Relaxed structures: CuMg on amorphous ZrO2

The learned potential PET-MAD made the oxide and the electrode by melting and quenching. DFT then relaxed the atoms toward forces of 0.1 eV/Å.

A periodic stack of oxide and electrode (Cu35Mg34O84Zr42), relaxed in r2SCAN:
195
Lattice="10.5 0 0 0 10.5 0 0 0 26.116" pbc="T T T"
Zr 1.91 7.43 0.004
Zr 9.719 9.999 0.019
O 10.486 8.165 0.083
O 3.151 3.685 0.441
Zr 7.502 2.868 0.468
Zr 9.456 6.186 0.507
O 5.866 9.728 0.684
O 3.242 0.924 0.917
O 3.412 6.152 1
O 8.359 4.627 1.196
O 0.851 6.019 1.168
O 5.904 6.961 1.183
O 2.815 8.687 1.325
O 0.598 0.574 1.415
O 0.832 3.167 1.367
O 5.714 4.156 1.429
O 5.98 1.593 1.517
O 8.563 9.523 1.499
O 8.491 1.771 2.002
Zr 2.162 4.638 2.003
Zr 6.894 5.612 2.437
Zr 2.359 10.444 2.421
Zr 7.011 10.402 2.356
O 8.601 6.835 2.486
Zr 4.244 7.514 2.501
Zr 10.261 2.146 2.875
Zr 5.303 2.759 3.11
O 5.618 8.998 3.131
O 3.423 3.741 3.396
O 3.909 1.067 3.495
O 2.718 6.378 3.523
O 5.299 6.089 3.622
O 0.539 3.929 3.736
O 6.977 3.928 3.728
O 3.117 9.07 3.808
O 1.423 1.2 3.903
O 6.335 1.012 4.137
Zr 9.131 7.96 4.061
O 0.417 9.116 4.056
O 8.125 9.668 4.052
O 9.424 1.444 4.697
Zr 4.773 10.013 4.747
O 0.103 6.747 4.982
Zr 2.971 2.166 5.141
Zr 3.858 5.335 5.106
Zr 1.958 7.803 5.1
O 4.922 3.149 5.226
Zr 0.383 0.146 5.539
Zr 0.452 4.851 5.51
O 7.851 7.176 5.474
Zr 7.758 0.497 5.655
O 4.147 7.645 5.663
Zr 6.961 3.926 5.816
O 2.394 3.95 6.011
O 8.959 4.581 5.968
O 3.824 0.619 6.143
O 6.26 9.598 6.096
O 5.573 5.431 6.382
Zr 6.098 7.556 6.449
O 1.621 9.238 6.452
O 1.48 1.541 6.583
O 9.28 10.024 6.64
O 7.4 2.205 6.721
Mg 8.742 6.172 7.19
Mg 2.655 10.426 7.642
Mg 1.788 3.116 7.891
Mg 9.106 9.071 8.431
Mg 5.99 5.228 8.548
Mg 8.069 2.798 8.553
Mg 1.208 6.849 8.913
Cu 6.975 7.523 8.97
Cu 9.23 6.701 9.572
Mg 0.172 0.779 9.93
Mg 4.545 8.07 9.87
Cu 2.088 9.266 10.035
Mg 0.06 4.129 10.064
Mg 3.401 4.915 10.231
Mg 3.252 1.029 10.443
Mg 7.204 0.047 10.478
Cu 8.091 4.846 10.698
Cu 10.341 8.581 10.843
Cu 8.744 2.288 10.904
Cu 5.828 5.981 10.985
Mg 6.036 3.16 11.064
Mg 7.81 7.624 11.562
Cu 10.184 6.213 11.685
Mg 2.099 7.295 11.809
Cu 9.344 0.102 12.022
Cu 3.625 9.489 12.034
Cu 5.27 0.829 12.1
Cu 1.009 2.137 12.083
Cu 3.442 2.891 12.099
Cu 1.615 4.689 12.138
Cu 1.244 10.184 12.201
Cu 4.373 4.968 12.727
Mg 9.584 3.797 12.832
Cu 7.578 1.658 12.919
Mg 5.04 7.458 13.135
Mg 6.971 5.067 13.247
Cu 7.322 9.766 13.173
Cu 3.01 0.933 13.452
Mg 9.914 8.326 13.59
Mg 5.295 2.49 14.015
Cu 2.688 6.048 14.018
Cu 5.079 9.917 14.046
Mg 1.942 3.358 14.233
Mg 10.231 0.941 14.298
Mg 2.516 8.99 14.349
Cu 7.934 3.256 14.854
Cu 7.275 0.857 15.24
Cu 4.694 4.801 15.152
Cu 1.02 7.007 15.404
Mg 6.848 8.666 15.589
Cu 2.034 0.776 15.725
Mg 10.02 4.793 15.728
Cu 3.56 2.776 16.038
Cu 0.573 9.308 16.044
Mg 4.012 7.11 16.065
Cu 2.273 5.043 16.222
Mg 7.094 5.495 16.239
Cu 9.267 7.479 16.181
Mg 4.687 0.479 16.294
Cu 9.28 2.021 16.373
Cu 6.08 2.911 16.414
Cu 1.112 2.86 16.69
Cu 8.895 9.933 16.682
Mg 7.304 1.012 17.885
Cu 2.902 1.681 17.946
Mg 4.261 4.215 17.904
Mg 0.925 7.348 17.976
Mg 0.282 0.685 18.115
Mg 8.195 7.746 18.539
O 1.984 0.562 19.326
O 9.939 7.126 19.42
O 2.428 7.621 19.398
O 10.201 1.861 19.722
O 1.477 4.637 19.657
O 4.532 4.96 19.741
O 7.278 1.22 19.813
O 8.344 4.386 19.94
O 6.778 6.991 19.859
O 4.867 9.703 20.117
Zr 2.803 9.457 20.202
Zr 1.548 2.513 20.338
Zr 6.446 5.032 20.433
Zr 10.184 5.232 20.426
Zr 2.93 5.914 20.59
Zr 8.599 2.444 20.805
Zr 5.461 1.166 20.905
O 3.513 2.036 20.916
O 8.27 8.824 21.093
O 0.934 9.518 21.142
Zr 6.119 8.356 21.22
O 6.447 3.055 21.253
Zr 10.114 8.057 21.306
O 1.207 6.594 21.628
O 10.423 3.617 21.736
O 4.27 7.255 21.673
O 2.545 4.362 22.043
O 6.365 10.247 22.074
O 9.339 6.217 22.179
O 1.365 1.583 22.348
O 3.139 9.587 22.284
O 6.414 5.375 22.388
O 8.833 1.186 22.475
O 5.051 1.766 22.853
Zr 3.189 2.615 22.997
Zr 8.127 9.837 23.01
O 8.292 3.729 23.164
Zr 0.909 5.177 23.232
O 6.947 7.924 23.224
O 10.055 9.049 23.23
Zr 1.345 10.173 23.163
Zr 6.268 3.334 23.413
Zr 3.712 7.985 23.589
Zr 10.001 2.549 23.67
Zr 7.993 5.894 23.694
O 4.383 3.996 24.071
O 1.398 3.344 24.371
O 2.329 6.396 24.36
O 4.92 9.444 24.501
O 3.123 1.261 24.569
O 2.177 8.912 24.613
O 0.442 0.743 24.801
O 9.908 5.466 24.751
O 4.914 6.877 24.861
O 7.982 9.828 25.011
O 6.249 2.003 25.112
O 6.718 4.615 25.075
O 9.013 2.35 25.45
O 8.002 7.027 25.457
Zr 6.365 8.237 25.524
Zr 4.848 0.652 25.675
Zr 4.7 5.002 25.826
Zr 1.756 2.054 26.006

A periodic stack of oxide and electrode (Cu35Mg34O84Zr42), relaxed in r2SCAN:
195
Lattice="10.5 0 0 0 10.5 0 0 0 26.1207" pbc="T T T"
Zr 6.79 8.183 0.075
Zr 8.047 1.437 0.306
Zr 4.294 10.222 0.365
Zr 3.903 3.157 0.651
O 7.695 3.516 0.806
O 7.026 10.231 0.855
O 10.438 4.588 1.131
O 6.099 6.399 1.113
O 2.09 2.363 1.24
Zr 9.904 6.564 1.204
O 10.012 2.054 1.256
O 5.04 8.605 1.294
O 2.494 10.034 1.324
O 8.374 8.121 1.48
O 4.781 1.394 1.681
O 2.52 7.183 1.812
O 4.154 4.629 2.017
O 0.203 10.037 2.032
Zr 4.414 6.927 2.338
Zr 8.955 3.521 2.436
Zr 8.596 9.875 2.413
O 7.899 1.515 2.548
O 8.54 5.596 2.499
Zr 1.214 1.408 2.732
Zr 1.701 8.597 2.994
O 10.466 7.288 3.107
Zr 5.927 1.107 3.395
O 3.766 8.476 3.65
O 6.884 9.784 3.633
O 0.011 2.754 3.691
O 5.979 3.116 3.783
O 2.742 2.629 3.951
Zr 4.058 4.199 4.041
O 1.81 -0.001 4.124
O 5.373 6.071 4.164
Zr 9.063 6.325 4.305
O 2.773 5.654 4.407
O 9.435 9.694 4.446
O 8.53 4.146 4.524
O 4.447 0.659 4.879
O 1.589 8.233 5.146
O 7.805 7.472 5.349
O 7.13 1.236 5.399
Zr 3.772 9.262 5.488
Zr 6.92 3.237 5.629
Zr 10.415 3.428 5.636
O 10.454 5.61 5.556
Zr 7.642 9.732 5.557
Zr 2.939 1.881 5.864
Zr 5.86 6.801 5.933
Zr 0.512 9.974 5.916
O 0.731 1.559 6.042
O 4.633 3.409 5.952
Zr 1.878 6.279 6.056
O 5.767 8.909 6.058
O 1.775 3.923 6.421
O 3.842 7.274 6.42
O 6.754 5.081 6.704
O 2.633 10.482 6.744
O 8.813 3.106 6.879
O 9.108 10.186 6.963
Mg 5.041 4.216 7.786
Mg 8.907 1.457 7.984
Mg 8.27 4.586 8.222
Cu 1.375 8.239 8.228
Mg 1.962 3.761 8.44
Mg 3.663 6.886 8.543
Mg 9.646 9.248 8.716
Mg 2.204 0.229 8.863
Mg 5.771 1.845 9.426
Mg 0.605 6.356 9.785
Cu 10.369 3.47 9.948
Mg 5.243 9.422 9.85
Cu 7.852 0.135 10.088
Cu 6.525 4.269 10.057
Cu 10.233 0.969 10.165
Cu 2.665 8.513 10.292
Mg 3.935 4.439 10.598
Cu 1.865 2.131 10.723
Cu 8.857 5.212 10.86
Mg 8.203 2.578 11.14
Cu 4.068 2 11.542
Mg 8.239 8.365 11.491
Cu 3.337 10.29 11.749
Cu 6.226 0.67 11.784
Mg 1.114 4.441 11.952
Mg 6.504 5.876 12.009
Mg 0.739 9.655 11.983
Cu 5.966 3.256 12.169
Cu 8.824 0.336 12.326
Cu 10.495 2.153 12.256
Mg 2.705 7.011 12.497
Cu 9.966 6.653 12.632
Mg 5.277 8.721 12.7
Cu 2.189 1.661 13.345
Mg 3.853 4.021 13.53
Mg 8.95 4.401 13.556
Cu 7.449 2.029 13.787
Mg 4.837 1.043 13.856
Cu 7.393 7.38 13.895
Cu 9.389 8.928 13.857
Cu 7.203 9.985 13.909
Cu 6.45 4.533 14.21
Cu 5.077 6.557 14.203
Cu 0.928 7.693 14.253
Mg 2.734 9.503 14.319
Mg 9.923 1.267 14.584
Mg 1.258 5.057 14.802
Cu 9.415 6.773 15.2
Cu 3.058 7.064 15.373
Cu 5.737 2.766 15.515
Mg 5.415 8.771 15.593
Cu 1.913 0.88 15.783
Cu 3.12 2.924 15.792
Cu 8.237 3.304 15.81
Cu 4.576 4.91 15.903
Cu 8.044 8.701 15.984
Mg 7.042 5.97 16.247
Mg 0.117 9.44 16.218
Cu 4.259 0.749 16.316
Mg 7.139 0.713 16.25
Cu 9.854 4.973 16.645
Cu 0.998 7.045 16.657
Mg 0.626 2.7 17.118
Cu 4.542 6.875 17.323
Mg 2.559 5.158 17.395
Mg 2.923 9.106 17.532
Mg 4.806 2.937 17.793
Mg 9.337 7.334 18.116
Mg 6.138 8.446 18.452
O 0.661 2.855 19.153
O 2.608 5.074 19.393
O 7.941 8.169 19.502
O 5.284 3.298 19.625
O 3.179 9.181 19.554
O 8.127 1.722 19.796
O 9.8 6.227 19.76
O 5.905 10.074 19.882
Zr 0.621 4.766 19.95
Zr 3.348 7.038 19.965
O 10.079 10.266 20.017
Zr 7.885 10.134 20.078
Zr 10.061 1.821 20.43
O 3.279 1.774 20.559
Zr 6.948 3.274 20.701
Zr 4.072 10.442 20.807
Zr 3.655 3.703 21.003
O 4.476 5.861 21.089
Zr 8.406 6.848 21.117
O 9.661 3.694 21.194
O 7.277 5.153 21.174
O 1.963 7.825 21.461
Zr 0.613 9.459 21.615
O 1.764 4.626 21.671
O 9.651 8.178 21.998
O 7.859 10.237 22.055
O 5.399 3.664 22.182
O 6.766 7.544 22.178
O 4.518 8.726 22.191
O 10.477 1.05 22.262
O 2.437 10.242 22.289
O 7.659 2.422 22.437
O 5.031 0.763 22.706
Zr 5.794 5.869 22.819
O 9.149 5.946 22.916
O 3.118 3.048 23.06
Zr 9.023 3.919 23.203
Zr 6.263 9.416 23.176
Zr 2.902 8.113 23.337
O 3.803 6.257 23.568
Zr 2.856 1.169 23.705
Zr 2.147 4.955 23.705
Zr 9.083 0.418 23.785
Zr 5.928 2.409 23.842
O 0.26 9.421 23.794
O 7.157 4.397 23.926
O 1.301 6.839 23.87
Zr 9.747 7.504 24.123
O 0.296 4.259 24.207
O 8.05 8.787 24.367
O 7.117 0.864 24.469
O 9.25 2.391 24.718
O 6.184 6.689 24.669
O 2.813 9.559 24.886
O 1.333 1.306 24.988
O 5.409 9.266 24.96
O 4.251 1.47 25.197
O 5.325 3.767 25.448
O 2.489 4.058 25.54
O 8.657 6.295 25.667
O 9.512 0.046 25.771
Zr 0.596 3.088 25.925
Zr 6.867 5.101 25.914
O 0.247 7.939 26.043
Zr 0.918 9.869 25.965

A periodic stack of oxide and electrode (Cu35Mg34O84Zr42), relaxed in r2SCAN:
195
Lattice="10.5 0 0 0 10.5 0 0 0 25.1281" pbc="T T T"
Zr 8.131 2.537 0.053
Zr 8.343 9.309 0.058
Zr 2.222 5.821 0.331
O 4.126 3.314 0.435
O 1.01 0.888 0.5
O 6.846 4.684 0.727
Zr 2.724 9.782 0.705
O 8.754 0.743 0.824
O 6.228 1.929 0.778
Zr 2.221 2.619 0.852
O 4.362 6.011 1.184
O 8.003 7.027 1.182
O 2.368 7.765 1.244
O 6.699 9.303 1.323
O 0.21 6.268 1.436
Zr 8.897 5.202 1.721
O 3.429 1.086 1.784
Zr 5.452 3.872 1.942
O 9.45 9.17 1.943
O 2.175 4.433 1.95
Zr 5.564 0.344 2.058
O 8.785 2.962 2.051
Zr 10.12 0.731 2.27
O 4.101 9.318 2.523
Zr 0.528 7.836 2.62
O 1.154 2.105 2.746
O 1.341 9.891 2.664
Zr 3.967 7.316 2.842
O 6.02 7.065 2.909
Zr 7.633 8.274 3.014
O 5.578 2.176 3.145
O 7.333 4.684 3.316
O 10.042 4.647 3.427
O 6.821 10.101 3.631
O 4.785 4.588 3.727
Zr 2.718 0.707 3.772
Zr 1.421 3.962 3.838
O 2.055 7.183 3.791
O 9.423 7.391 3.8
O 9.281 1.182 4.063
Zr 8.677 3.259 4.198
O 2.987 2.646 4.384
Zr 6.212 5.869 4.748
O 4.415 0.532 4.917
O 4.364 6.968 4.882
Zr 4.938 2.836 5.069
O 7.259 7.751 5.107
O 7.074 2.205 5.371
O 0.005 2.991 5.351
Zr 7.093 0.189 5.53
O 1.691 0.402 5.53
O 1.946 4.965 5.476
O 8.198 5.251 5.693
Zr 2.537 6.932 5.878
Zr 9.052 7.08 5.977
Zr 10.368 0.979 6.112
O 5.608 4.538 6.224
O 0.513 7.537 6.226
O 8.865 10.078 6.151
O 2.933 8.75 6.777
Zr 3.527 0.158 6.876
Mg 0.962 3.977 6.895
O 4.37 2.252 7.004
O 5.864 10.303 7.092
Mg 7.357 4.737 7.522
Mg 4.3 4.237 7.84
Mg 1.117 8.337 8.009
Mg 5.797 1.489 8.413
Cu 10.36 2.168 8.422
Mg 6.253 8.759 8.355
Cu 2.153 5.734 8.493
Cu 8.804 6.853 8.742
Cu 3.869 7.309 8.675
Cu 9.856 4.534 8.802
Cu 8.141 2.77 9.039
Cu 6.034 6.281 9.432
Mg 1.554 0.644 9.518
Cu 1.726 3.579 9.457
Mg 8.826 0.259 9.69
Cu 4.054 10.173 9.668
Cu 5.957 3.931 9.845
Cu 10.216 8.632 10.201
Mg 0.423 6.106 10.453
Mg 3.796 5.455 10.725
Cu 5.075 8.166 10.654
Mg 4.021 2.157 10.791
Mg 7.744 7.976 10.805
Mg 2.289 8.473 10.821
Cu 6.292 10.264 10.814
Cu 6.866 2.022 10.853
Mg 8.1 4.879 10.855
Mg 10.232 2.666 11.029
Cu 1.946 3.867 11.845
Cu 0.323 10.44 11.828
Cu 5.991 6.254 12.014
Cu 4.086 10.021 12.139
Mg 8.411 0.943 12.626
Cu 10.227 4.841 12.596
Mg 5.882 3.718 12.705
Cu 3.965 7.572 12.664
Mg 9.955 8.111 12.805
Cu 5.82 1.076 12.862
Cu 8.217 6.174 13.149
Mg 2.386 1.401 13.2
Mg 1.724 6.436 13.165
Mg 6.355 8.734 13.191
Cu 2.054 9.213 13.357
Cu 3.965 5.301 13.525
Cu 0.036 2.621 13.647
Cu 8.306 3.757 13.726
Cu 1.985 3.966 14.199
Mg 10.468 10.469 14.521
Mg 6.169 6.09 14.732
Cu 7.415 0.01 14.782
Cu 8.382 7.913 14.946
Cu 6.544 2.234 14.951
Mg 4.784 0.318 15.094
Mg 10.096 5.317 15.09
Cu 8.895 1.911 15.233
Mg 3.741 8.06 15.173
Mg 4.293 3.438 15.408
Cu 2.448 5.814 15.592
Cu 2.372 10.382 15.596
Mg 0.811 7.97 15.867
Cu 6.259 8.73 15.865
Mg 1.185 2.226 16.027
Mg 7.634 4.029 16.482
Mg 8.767 9.711 16.71
Cu 0.809 10.263 17.271
Mg 7.162 6.899 17.543
Zr 6.618 1.374 17.78
Mg 3.321 6.9 18.025
Mg 3.614 10.472 18.057
O 7.921 2.951 18.186
O 8.12 0.049 18.362
O 3.226 4.921 18.549
O 5.399 6.836 18.623
O 5.187 2.649 18.662
O 5.492 0.123 19.11
Zr 5.157 4.705 19.13
O 3.612 8.679 19.053
O 0.51 10.24 19.235
O 0.387 3.043 19.319
O 1.667 6.86 19.304
O 7.758 7.916 19.477
O 9.857 5.295 19.587
Zr 5.671 8.617 19.617
Zr 1.523 4.812 19.708
O 2.992 0.657 19.911
Zr 8.837 3.358 19.895
Zr 1.802 8.709 20.044
Zr 9.039 9.802 19.962
O 7.165 5.084 20.119
Zr 1.204 1.47 20.382
Zr 4.7 1.866 20.54
O 2.765 3.13 20.608
O 9.335 1.363 20.707
Zr 8.746 6.464 20.67
O 10.189 8.143 20.727
O 6.93 2.401 20.859
O 4.629 5.511 21.019
O 7.638 9.88 21.414
O 5.256 8.307 21.561
O 1.21 4.922 21.762
O 2.362 7.794 21.828
O 1.015 10.17 21.756
Zr 6.303 4.237 21.905
O 8.757 4.305 21.881
O 5.307 0.681 22.336
Zr 7.818 1.208 22.274
O 0.991 2.267 22.253
O 4.569 3.104 22.479
Zr 4.073 6.735 22.467
O 9.389 6.71 22.609
Zr 2.579 3.573 22.696
Zr 0.511 8.146 22.825
Zr 10.194 4.941 23.277
O 5.994 5.747 23.318
Zr 5.721 9.352 23.313
Zr 0.722 0.706 23.547
O 6.852 2.779 23.509
O 9.339 1.779 23.622
O 3.22 5.37 23.689
O 9.823 9.518 23.783
O 7.171 0.164 24.028
O 2.798 1.792 23.997
O 7.17 8.081 24.028
O 0.883 6.583 24.064
O 1.842 9.395 24.131
Zr 4.99 1.842 24.161
O 4.594 7.831 24.186
O 1.321 3.949 24.544
O 9.196 4.381 24.959
O 4.607 10.399 24.966
Zr 6.163 6.576 25.116

A periodic stack of oxide and electrode (Cu35Mg34O84Zr42), relaxed in r2SCAN:
195
Lattice="10.5 0 0 0 10.5 0 0 0 25.5864" pbc="T T T"
O 4.439 2.406 0.063
Zr 6.769 5.557 0.253
Zr 3.665 7.216 0.392
Zr 8.537 9.071 0.382
O 2.379 0.445 0.493
Zr 9.667 3.999 0.523
O 4.678 9.046 0.613
O 8.345 2.313 0.727
O 0.902 2.656 0.786
O 1.822 8.185 0.982
O 10.304 10.419 1.148
O 0.609 5.114 1.22
Zr 6.307 2.075 1.255
O 7.111 7.88 1.281
O 5.152 6.234 1.446
O 9.642 7.826 1.538
O 6.127 4.028 1.668
O 3.061 3.812 1.823
O 7.659 10.319 1.786
O 8.249 5.3 1.869
O 4.984 0.821 2.09
Zr 1.753 9.846 2.11
Zr 0.842 6.736 2.26
Zr 5.806 9.361 2.367
Zr 9.261 1.184 2.495
O 3 6.652 2.525
O 9.727 3.203 2.756
Zr 4.403 4.941 2.802
Zr 1.455 3.134 2.909
Zr 8.124 7.153 3.027
O 7.352 1.989 3.175
O 3.601 9.482 3.21
O 0.976 1.057 3.275
Zr 7.699 4.024 3.483
O 9.978 6.525 3.727
O 6.033 7.823 3.668
O 1.182 8.512 3.703
O 1.426 4.859 3.875
O 5.658 3.879 4.072
O 3.211 2.598 4.173
O 6.042 10.379 4.291
O 9.199 0.669 4.439
Zr 4.096 0.792 4.411
Zr 3.232 7.591 4.445
O 7.585 5.75 4.503
O 8.436 8.423 4.608
O 4.039 5.691 4.71
Zr 7.445 1.36 5.301
Zr 10.339 7.809 5.313
O 8.063 3.356 5.447
Zr 0.556 0.79 5.528
O 2.571 0.155 5.585
Zr 6.498 8.559 5.607
O 0.572 2.887 5.705
O 1.781 7.002 5.726
Zr 4.555 3.848 5.81
O 4.404 8.518 5.811
Zr 1.203 4.865 5.881
O 5.234 1.778 5.952
O 9.93 6.046 6.436
O 10.371 9.532 6.373
Zr 7.684 5.284 6.617
O 7.169 10.249 6.634
O 7.149 7.171 6.838
O 2.857 4.355 6.888
O 5.902 4.522 7.006
Mg 3.202 9.435 7.111
Mg 9.877 2.756 7.399
Mg 5.679 0.735 7.749
Mg 8.897 10.212 7.692
Mg 10.184 5.942 8.459
Mg 2.695 4.779 8.878
Mg 2.22 1.394 9.034
Mg 7.867 2.338 9.3
Mg 1.085 9.077 9.338
Cu 6.27 8.965 9.39
Cu 4.043 9.944 9.441
Cu 10.197 0.998 9.494
Cu 8.339 4.867 9.819
Cu 6.015 0.867 10.232
Mg 5.051 3.295 10.245
Mg 4.018 7.53 10.308
Cu 8.145 10.28 10.298
Mg 0.135 3.482 10.428
Mg 8.679 7.716 10.486
Mg 1.209 6.397 10.923
Cu 2.616 3.18 11.082
Cu 3.809 1.052 11.152
Mg 6.424 5.845 11.327
Cu 3.681 5.337 11.434
Cu 10.209 9.831 11.392
Cu 1.223 1.217 11.451
Cu 9.11 1.706 11.623
Cu 7.244 3.294 11.583
Mg 5.893 9.289 11.864
Mg 2.363 9.468 11.928
Cu 5.748 1.347 12.6
Mg 9.114 4.866 12.586
Cu 8.293 10.245 12.86
Cu 2.643 7.166 12.988
Mg 10.427 7.902 13.14
Cu 0.135 2.638 13.238
Mg 5.055 3.917 13.168
Mg 1.839 4.601 13.214
Cu 5.062 6.861 13.195
Mg 2.94 1.661 13.411
Mg 7.757 2.244 13.916
Mg 0.363 0.176 13.96
Mg 7.548 8.061 14.036
Cu 6.929 5.534 14.108
Mg 4.235 9.144 14.192
Cu 6.446 10.413 14.478
Cu 9.118 6.17 14.805
Cu 0.964 6.374 14.902
Cu 4.997 1.716 14.987
Cu 10.436 4.209 15.013
Cu 1.828 8.64 15.002
Cu 3.39 3.592 15.091
Mg 3.473 6.285 15.325
Cu 1.394 2.302 15.389
Cu 8.678 10.33 15.4
Cu 2.858 0.369 15.705
Cu 9.566 2.031 15.716
Cu 8.18 4.047 15.666
Cu 5.796 7.21 15.717
Cu 9.889 8.31 15.703
Mg 5.672 4.336 16.127
Cu 1.78 4.573 16.476
Mg 7.094 1.47 16.749
Cu 7.054 9.104 16.748
Mg 0.543 10.493 16.825
Mg 4.476 9.334 16.988
Mg 8.016 6.632 17.056
Mg 3.655 2.335 17.195
Mg 1.154 7.108 17.297
O 7.775 5.547 18.736
O 0.733 0.385 18.753
O 3.951 9.133 18.925
O 0.261 4.278 19.002
O 2.977 2.361 19.103
Zr 5.781 5.375 19.148
O 1.582 7.394 19.181
Zr 2.756 0.35 19.345
Zr 2.196 4.17 19.37
O 3.688 5.557 19.353
O 7.54 0.247 19.646
O 8.378 2.616 19.736
O 5.628 7.28 19.702
Zr 6.016 9.396 19.821
Zr 9.626 0.893 19.88
Zr 9.078 4.549 19.889
Zr 3.513 7.475 20.141
O 5.032 0.69 20.21
O 6.024 3.961 20.597
Zr 6.639 1.879 20.686
Zr 0.375 7.926 20.72
O 9.677 6.353 20.771
O 2.064 9.61 20.827
O 9.726 9.587 20.822
O 0.336 1.917 21.085
O 2.021 4.349 21.413
O 4.512 8.654 21.608
O 7.104 8.815 21.599
O 2.071 7.288 21.751
O 9.224 4.133 21.971
O 4.53 6.083 22.018
O 8.178 1.006 22.132
Zr 0.588 3.285 22.483
O 7.166 5.967 22.494
O 6.215 2.415 22.616
Zr 8.695 9.511 22.669
Zr 5.692 4.393 22.762
Zr 5.909 7.58 22.783
O 9.992 7.886 22.784
Zr 2.674 9.297 22.751
Zr 9.262 5.987 22.972
Zr 2.699 5.808 23.121
O 3.987 0.066 23.472
O 3.85 4.089 23.532
O 0.676 5.226 23.459
O 1.06 10.149 23.604
O 1.777 2.365 23.921
Zr 7.753 1.949 23.98
O 3.213 7.739 23.991
O 7.624 8.418 24.139
O 9.749 2.709 24.225
O 9.019 0.129 24.477
O 6.766 3.877 24.571
O 5.516 6.499 24.553
Zr 0.507 0.977 24.944
O 8.768 5.524 24.94
O 6.404 0.878 25.108
O 2.784 5.529 25.24
Zr 4.314 0.386 25.323
Zr 2.812 3.468 25.341
